Relaxed structures: amorphous In83Si10W7 oxide

A learned potential made each cell by melting and quenching, and DFT then relaxed it at 0 K.

A cell of the glass, with its volume free (In32O65Si4W3), relaxed in r2SCAN+rVV10:
104
Lattice="11.1214 0 0 0 11.1214 0 0 0 11.1214" pbc="T T T"
Si 3.983 5.396 0.131
In 0.871 5.097 0.152
In 4.366 1.98 0.34
O 8.698 3.943 0.336
O 7.723 6.717 0.392
O 2.673 9.303 0.405
O 10.148 9.321 0.879
O 5.399 10.904 0.899
O 6.294 2.449 1.085
O 2.636 5.141 1.075
In 9.548 7.335 1.264
O 0.033 3.599 1.407
O 4.947 5.173 1.609
O 1.324 0.364 1.728
O 0.635 7.055 1.722
In 7.18 0.601 1.836
W 9.453 3.825 1.978
In 6.45 6.543 1.97
In 3.835 9.84 1.962
O 8.784 2.097 2.224
O 3.759 2.644 2.271
O 9.772 5.569 2.585
O 5.017 8.239 2.622
In 10.865 10.4 2.579
O 7.447 4.6 2.832
In 5.837 3.299 2.993
In 3.191 4.655 2.963
O 8.162 7.571 2.954
O 8.706 10.767 2.954
O 2.008 9.208 3.224
In 2.164 1.468 3.275
W 1.249 7.59 3.326
O 3.892 0.13 3.386
O 2.787 6.661 3.358
O 6.601 1.463 3.85
O 10.668 8.604 3.835
O 9.791 3.447 3.985
O 1.755 3.557 3.989
O 11.101 0.672 4.185
O 6.166 6.706 4.242
Si 5.38 8.146 4.208
In 9.003 1.513 4.295
In 8.438 9.21 4.255
In 8.23 5.798 4.392
O 4.515 4.202 4.589
O 6.271 9.459 4.62
In 5.236 0.287 4.892
O 0.777 6.538 4.873
In 0.156 4.44 5.017
O 2.5 1.273 5.356
O 4.287 7.838 5.403
O 8.763 10.976 5.689
In 3.025 3.228 5.864
O 7.007 4.881 5.949
O 9.653 5.462 5.913
In 5.209 5.819 5.954
O 8.631 8.062 5.959
In 0.822 0.263 6.062
O 8.265 2.258 6.248
In 10.601 7.442 6.211
O 1.298 4.023 6.724
O 0.518 9.22 6.67
O 4.646 10.722 6.664
O 10.626 1.365 7.239
O 4.284 2.336 7.242
In 8.337 4.141 7.269
In 4.548 8.789 7.254
W 8.661 0.699 7.362
O 3.909 5.092 7.401
O 6.089 7.435 7.747
In 7.929 8.708 7.78
O 2.003 10.866 7.823
O 7.081 11.083 7.891
O 2.62 8.221 8.019
O 0.196 6.584 8.072
Si 1.39 9.353 8.06
In 1.946 5.32 8.226
O 9.474 10.259 8.163
In 3.887 0.616 8.347
In 5.053 3.651 8.57
O 8.728 6.794 8.556
O 9.851 4.424 8.667
O 8.691 2.016 8.77
In 10.933 2.481 9.021
O 6.922 4.424 9.017
Si 10.077 6.017 9.008
O 4.572 9.713 9.218
O 0.72 9.321 9.526
O 5.626 1.656 9.608
O 1.211 3.856 9.615
In 6.851 6.612 9.669
O 7.601 8.993 9.816
O 2.657 6.128 10.051
In 3.347 8.104 10.068
In 6.277 10.62 10.065
O 2.987 1.099 10.198
O 10.878 0.842 10.305
In 9.541 10.304 10.286
In 7.473 2.609 10.41
O 4.298 3.994 10.461
O 10.431 6.263 10.579
O 4.931 6.73 10.747
In 1.487 10.939 10.821
O 7.956 0.479 10.967

A cell of the glass, with its volume free (In32O62Si4W2), relaxed in r2SCAN+rVV10:
100
Lattice="10.95 0 0 0 10.95 0 0 0 10.95" pbc="T T T"
In 1.184 6.503 0.231
O 5.508 7.65 0.151
Si 9.553 5.087 0.303
O 1.661 2.75 0.472
In 9.455 8.756 0.49
O 5.224 5.041 0.727
O 10.076 6.549 0.982
In 8.717 1.89 1.082
O 6.758 2.544 1.059
O 8.599 10.649 1.192
O 4.297 2.748 1.257
O 2.311 7.889 1.28
O 9.674 3.881 1.387
In 6.602 9.415 1.401
In 1.528 9.783 1.498
O 3.346 10.777 1.462
O 2.471 5.278 1.602
In 4.128 6.872 1.578
O 7.979 7.943 1.91
In 2.564 1.809 2.087
W 5.861 3.899 2.099
O 10.641 8.964 2.321
O 7.451 4.631 2.431
O 0.8 0.555 2.632
O 5.201 8.311 2.74
O 6.227 10.864 2.942
In 9.701 10.767 3.049
Si 1.926 5.037 3.148
O 5.198 5.694 3.082
O 8.956 1.799 3.156
O 0.323 5.33 3.246
In 10.238 7.181 3.244
In 6.954 6.945 3.406
In 4.14 10.031 3.377
In 9.398 4.055 3.516
O 2.419 3.561 3.624
O 5.372 3.203 3.685
O 3.382 0.982 3.904
O 2.596 6.216 4.095
O 8.754 6.146 4.204
O 2.306 9.404 4.287
O 8.184 9.558 4.288
Si 6.802 10.472 4.415
In 1.446 0.348 4.703
O 10.699 3.013 4.894
In 4.501 5.849 5.012
O 10.344 0.111 5.138
In 3.884 2.6 5.066
O 7.992 3.744 5.134
O 10.75 7.91 5.148
O 5.545 9.667 5.082
O 7.129 0.748 5.401
In 8.951 1.908 5.462
O 6.415 6.736 5.512
In 1.823 7.731 5.528
In 9.572 9.361 5.992
O 2.037 1.814 6.076
In 8.125 5.466 6.258
O 3.729 7.341 6.345
O 4.073 4.364 6.373
In 0.814 3.679 6.483
In 5.614 8.393 6.711
O 4.785 1.71 6.802
O 1.431 5.793 6.913
O 1.433 9.097 7.203
O 7.663 9.213 7.26
O 8.601 1.463 7.447
O 9.844 4.322 7.424
In 6.662 0.518 7.511
O 9.021 7.027 7.606
In 2.903 1.372 7.921
In 5.408 3.381 7.872
O 7.079 4.673 7.934
O 5.097 10.122 7.924
In 3.4 5.977 7.993
O 9.991 9.439 8.148
O 1.621 3.164 8.346
In 10.792 5.966 8.308
Si 8.671 8.464 8.351
O 5.311 7.265 8.47
In 8.435 3.172 8.677
O 1.22 0.379 8.833
W 1.062 9.43 8.945
O 6.58 2.036 9.097
O 4.687 4.73 9.189
O 0.431 7.631 9.437
O 3.854 2.1 9.56
O 2.71 9.128 9.589
In 4.817 9.013 9.671
In 0.513 2.287 9.834
O 2.512 5.766 9.841
In 6.319 5.992 9.889
O 8.168 8.29 9.856
O 9.483 2.103 10.132
O 10.78 4.883 10.161
O 8.159 5.107 10.425
In 3.27 3.946 10.653
O 0.226 9.808 10.715
O 5.878 10.448 10.747
In 5.352 1.445 10.815

A cell of the glass, with its volume free (In30O60Si3W3), relaxed in r2SCAN+rVV10:
96
Lattice="10.8201 0 0 0 10.8201 0 0 0 10.8201" pbc="T T T"
O 8.385 2.023 0.184
Si 6.943 2.786 0.187
W 4.412 6.569 0.24
In 5.484 10.38 0.229
O 3.815 4.411 0.37
O 0.133 1.291 0.542
O 10.211 8.89 0.638
O 3.073 1.895 0.837
O 5.91 1.763 0.924
In 1.196 5.414 0.876
O 7.536 10.31 0.893
O 7.105 4.12 1.116
O 10.193 4.117 1.127
O 2.849 6.742 1.335
Si 3.319 3.337 1.535
In 8.739 5.566 1.676
O 5.377 6.271 1.739
In 2.679 10.794 1.806
O 1.822 3.817 2.007
O 1.514 9.018 2.119
O 10.797 6.513 2.167
O 4.611 10.15 2.201
In 7.38 1.042 2.311
In 0.227 2.36 2.5
W 10.435 8.582 2.451
O 4.263 3.312 2.841
In 5.941 4.586 2.877
O 8.819 7.832 2.956
O 9.147 1.693 3.221
O 10.078 10.111 3.222
O 1.668 0.984 3.281
In 2.683 7.758 3.256
O 7.83 5.372 3.558
O 7.187 10.51 3.819
O 6.639 2.728 3.878
O 10.546 3.83 4.052
O 2.474 5.858 4.091
In 0.315 5.73 4.201
O 0.573 7.873 4.238
In 5.254 10.046 4.203
In 8.572 3.316 4.482
In 7.718 7.305 4.691
O 3.294 9.118 4.666
O 5.053 5.182 4.769
In 8.899 0.058 4.905
O 5.799 8.069 4.85
In 4.864 2.748 5.022
In 2.07 0.059 5.116
Si 3.518 5.328 5.248
O 4.154 0.785 5.276
O 3.07 3.818 5.637
O 9.58 6.38 5.608
O 0.07 10.272 5.855
O 8.523 8.951 5.956
O 9.028 1.837 6.094
O 7.994 4.417 6.226
In 10.516 8.276 6.176
O 1.381 1.543 6.335
O 6.618 0.355 6.527
O 3.307 6.401 6.494
In 4.572 8.055 6.556
O 0.374 4.884 6.987
O 5.502 2.815 7.074
W 9.35 5.058 7.226
In 1.982 3.149 7.316
O 3.473 9.637 7.386
In 4.687 0.614 7.506
In 10.623 0.849 7.493
In 7.469 2.124 7.589
O 6.262 7.921 7.737
In 7.421 9.735 7.763
O 0.68 7.896 7.995
O 8.807 6.476 8.141
In 1.87 6.181 8.242
O 9.062 3.745 8.469
O 8.809 0.687 8.553
O 3.415 1.885 8.603
O 2.858 4.486 8.558
O 0.607 2.473 8.829
In 4.66 3.69 8.992
In 2.329 9.15 9.073
O 0.718 10.49 9.078
O 5.915 10.696 9.067
O 8.537 8.895 9.306
O 6.556 3.048 9.458
In 6.978 7.22 9.521
O 3.088 7.262 9.61
O 5.379 5.704 9.697
In 10.045 7.526 9.748
O 0.465 5.853 9.849
In 1.91 1.237 9.996
In 10.036 3.026 10.235
In 9.2 10.688 10.524
O 3.167 10.327 10.594
O 8.44 6.565 10.779
O 5.331 8.128 10.773

A cell of the glass, with its volume free (In32O65Si4W3), relaxed in r2SCAN+rVV10:
104
Lattice="11.0518 0 0 0 11.0518 0 0 0 11.0518" pbc="T T T"
O 10.602 2.84 0.121
O 6.445 9.834 0.078
In 10.026 4.893 0.301
O 8.621 0.37 0.516
O 9.364 6.878 0.539
O 5.699 1.222 0.795
O 0.471 9.74 0.802
W 4.665 6.808 0.985
In 6.377 3.347 1.239
O 3.093 10.728 1.247
O 2.627 3.347 1.311
O 8.373 3.882 1.398
In 9.411 1.961 1.632
O 5.175 5.137 1.628
W 7.034 10.606 1.579
In 3.72 1.592 1.726
O 3.077 6.761 1.823
In 10.344 8.275 1.872
O 0.037 5.116 2.067
O 8.097 9.231 2.087
O 5.58 7.769 2.153
O 7.648 1.14 2.592
In 1.445 10.377 2.597
O 1.22 8.046 2.726
O 5.239 2.695 2.909
In 1.21 3.544 2.901
O 5.757 10.469 2.886
O 1.987 1.476 3.046
In 9.176 4.963 3.101
O 10.254 2.774 3.274
Si 2.161 6.845 3.365
O 9.476 7.099 3.423
O 10.551 10.199 3.456
O 2.563 5.185 3.551
O 7.171 5.514 3.624
In 7.425 7.657 3.645
In 4.587 4.559 3.658
In 6.348 1.294 4.283
O 3.379 7.622 4.252
In 4.411 9.596 4.301
O 2.349 10.177 4.455
O 8.555 9.326 4.731
O 1.096 6.601 4.755
O 4.448 0.627 4.981
O 5.989 8.33 5.04
O 8.81 0.935 5.06
In 2.37 1.42 5.123
O 1.051 3.257 5.158
O 3.603 3.309 5.151
O 9.431 4.682 5.16
W 9.931 10.513 5.179
In 10.132 2.682 5.419
O 6.888 2.855 5.547
O 5.214 5.397 5.457
In 10.208 6.775 5.521
O 0.297 0.586 5.637
In 7.424 5.066 5.773
In 1.936 8.507 5.755
In 2.033 4.894 5.98
O 8.223 7.01 6.083
O 10.986 8.839 6.137
In 4.653 7.192 6.273
O 6.552 10.819 6.307
O 3.837 9.202 6.49
In 5.08 3.485 6.626
In 7.528 8.969 6.57
O 2.618 6.73 6.899
In 4.545 0.028 7.109
O 0.168 5.519 7.088
O 9.231 10.312 7.096
In 7.676 1.318 7.157
O 2.731 1.302 7.266
O 9.326 2.536 7.324
O 6.564 4.657 7.64
O 3.288 3.964 7.745
O 5.589 1.802 7.757
Si 2.703 2.523 8.328
In 10.666 9.347 8.338
O 4.791 7.088 8.359
O 7.143 8.389 8.502
Si 10.812 5.826 8.611
O 10.049 7.27 8.666
O 1.243 3.034 8.849
O 1.594 8.907 8.947
In 2.745 7.009 9.011
In 10.316 2.567 9.101
O 7.666 0.704 9.228
O 4.458 10.631 9.192
O 9.769 4.74 9.273
In 5.647 5.28 9.329
O 10.355 0.497 9.405
In 5.417 8.827 9.512
O 1.074 5.788 9.658
In 5.534 1.442 9.798
O 3.459 2.261 9.758
In 8.298 7.574 9.995
O 9.197 9.445 9.957
Si 8.921 11.033 9.985
O 6.135 3.485 10.274
O 3.767 5.571 10.372
In 2.314 4.077 10.521
O 6.24 6.837 10.71
In 2.283 9.76 10.702
O 3.788 8.163 10.757

A cell of the glass, with its volume free (In32O62Si4W2), relaxed in r2SCAN+rVV10:
100
Lattice="11.0268 0 0 0 11.0268 0 0 0 11.0268" pbc="T T T"
O 9.731 0.884 0.033
In 7.419 4.594 0.097
O 9.259 3.785 0.389
O 5.702 5.614 0.415
O 11.01 6.018 0.661
O 6.952 8.284 1.218
O 0.691 3.722 1.439
O 3.401 10.036 1.394
O 3.629 6.654 1.541
O 0.926 8.579 1.536
O 7.483 1.182 1.56
O 0.749 0.38 1.695
W 10.184 4.68 1.811
O 8.524 5.802 1.777
O 4.449 2.358 1.858
In 3.914 4.484 1.944
In 9.549 1.287 2.017
In 8.919 7.908 1.959
In 5.781 6.932 2.167
In 2.881 0.872 2.254
Si 0.413 9.923 2.314
In 2.862 8.317 2.472
O 9.848 9.805 2.561
O 9.588 3.219 2.915
In 6.04 1.314 2.979
O 5.546 5.102 3.081
O 10.586 5.641 3.454
O 4.823 8.465 3.474
O 2.733 4.313 3.644
O 1.39 9.919 3.637
O 4.397 0.122 3.734
O 1.954 1.71 3.918
O 8.573 7.984 4.034
O 6.773 10.395 3.961
O 9.576 0.863 4.086
O 2.334 7.375 4.276
Si 5.271 9.848 4.267
O 6.731 2.458 4.517
Si 2.448 3.064 4.674
In 1.277 5.533 4.702
In 8.729 10 4.688
In 8.801 2.761 4.819
In 6.069 4.425 4.925
O 8.135 4.682 5.088
In 9.152 6.393 5.137
In 0.402 0.991 5.339
In 0.931 8.71 5.27
O 1.152 3.549 5.512
O 3.772 2.889 5.635
O 5.541 6.405 5.699
In 3.857 7.518 5.824
O 4.943 9.463 5.845
O 0.037 6.87 5.867
O 10.606 10.093 5.923
O 10.021 2.137 6.352
O 2.049 0.352 6.466
O 2.547 5.753 6.541
O 8.065 9.73 6.638
O 2.267 8.435 6.902
In 3.855 1.113 6.997
O 5.953 4.138 7.042
O 8.512 6.452 7.208
O 5.86 0.9 7.253
In 3.787 4.314 7.4
In 6.377 6.257 7.618
In 6.261 9.934 7.623
In 1.071 6.794 7.778
In 6.859 2.593 8.035
In 1.603 10.07 8.083
In 9.446 10.174 8.096
O 8.637 3.959 8.247
In 10.147 2.452 8.367
Si 9.042 5.52 8.448
O 3.794 2.599 8.504
O 6.193 8.084 8.531
O 11.018 8.587 8.522
O 0.03 0.402 8.577
O 8.39 1.316 8.58
O 4.536 5.858 8.553
O 3.69 10.547 8.629
O 10.635 5.57 8.73
O 7.706 10.056 9.433
O 0.708 2.86 9.583
O 7.974 6.039 9.619
O 1.886 6.598 9.768
O 6.447 2.829 10.169
In 7.468 8.136 10.22
O 1.789 9.873 10.233
In 3.958 6.388 10.42
In 7.632 0.833 10.543
In 4.349 2.464 10.533
In 1.12 4.636 10.506
O 4.339 8.537 10.488
W 3.765 10.22 10.519
O 5.259 0.254 10.644
In 0.735 0.927 10.564
In 0.368 7.954 10.593
O 2.808 1.1 11.026
O 3.23 4.295 10.974
O 9.423 8.339 11.019

A cell of the glass, with its volume free (In32O65Si4W3), relaxed in r2SCAN+rVV10:
104
Lattice="11.1625 0 0 0 11.1625 0 0 0 11.1625" pbc="T T T"
O 9.311 8.991 0.019
O 1.4 1.718 0.091
O 4.552 0.786 0.221
Si 9.076 2.077 0.345
In 0.152 9.39 0.306
O 6.65 8.136 0.564
O 4.462 5.945 0.757
In 6.201 1.779 0.948
O 9.981 3.255 0.895
Si 4.278 4.331 0.907
In 7.807 9.977 0.896
O 2.074 10.152 1.046
In 0.855 3.516 1.069
In 9.315 7.304 1.29
In 4.183 9.9 1.447
O 8.407 1.066 1.483
O 10.978 0.019 1.615
O 5.561 3.697 1.629
O 2.88 4.134 1.727
O 0.012 8.046 1.96
In 5.92 6.866 2.131
O 7.941 6.08 2.198
W 1.432 0.263 2.38
O 4.095 8.05 2.421
O 6.358 10.123 2.495
O 1.568 2.008 2.719
O 3.388 0.015 2.88
O 6.177 1.553 3.04
O 8.702 9.187 2.964
O 0.244 4.085 3.289
In 8.266 1.612 3.544
O 7.888 3.6 3.807
In 2.427 3.94 3.817
O 5.173 5.599 3.76
In 10.723 8.819 3.843
In 5.808 3.591 3.868
In 8.756 5.444 4.043
In 3.091 7.416 4.033
O 6.623 7.809 4.015
O 0.923 10.652 3.957
W 7.196 9.553 4.098
In 4.614 0.841 4.356
O 3.958 2.818 4.439
O 10.118 6.892 4.424
O 10.159 1.875 4.487
Si 11.037 3.244 4.659
O 8.224 11.063 4.741
O 2.24 5.725 4.841
O 1.394 8.208 4.97
O 5.675 10.247 4.996
O 1.289 2.94 5.412
O 10.208 4.349 5.577
In 5.917 6.434 5.589
O 6.084 2.072 5.677
O 4.306 7.815 5.746
In 0.345 6.29 5.805
O 10.393 9.593 5.842
O 3.265 0.12 5.943
O 7.717 5.52 5.904
O 7.86 8.706 5.885
In 9.89 0.45 6.111
In 1.382 9.98 6.13
In 4.506 9.714 6.703
In 2.407 1.897 6.872
O 4.701 5.385 6.899
In 8.604 3.95 7.019
O 0.643 0.562 7.072
O 9.018 1.887 7.316
Si 5.801 2.202 7.25
In 3.134 6.735 7.285
W 8.912 8.606 7.368
O 10.291 7.429 7.468
O 2.607 8.869 7.508
O 1.289 5.876 7.61
O 4.289 2.64 7.744
O 6.158 0.773 7.999
O 6.731 3.365 7.976
O 9.077 10.312 8.009
O 5.576 9.157 8.336
O 7.85 7.875 8.555
O 1.684 2.611 8.671
O 9.601 4.562 8.702
In 5.071 4.604 8.766
O 3.307 0.18 8.918
In 8.089 0.835 8.861
O 3.971 6.543 9.244
In 0.371 1.157 9.306
In 0.006 5.927 9.298
In 2.406 9.491 9.5
In 5.211 10.789 9.622
O 0.532 10.33 9.653
O 6.522 5.637 9.847
In 5.859 7.638 9.821
In 3.117 1.936 10.119
O 9.656 1.258 10.221
In 8.31 4.801 10.328
O 1.281 7.814 10.273
O 4.198 3.692 10.544
O 7.037 0.056 10.554
O 4.208 9.073 10.662
O 1.285 5.013 10.785
O 7.699 2.821 10.897
O 9.758 6.118 10.859
In 2.701 6.516 10.939
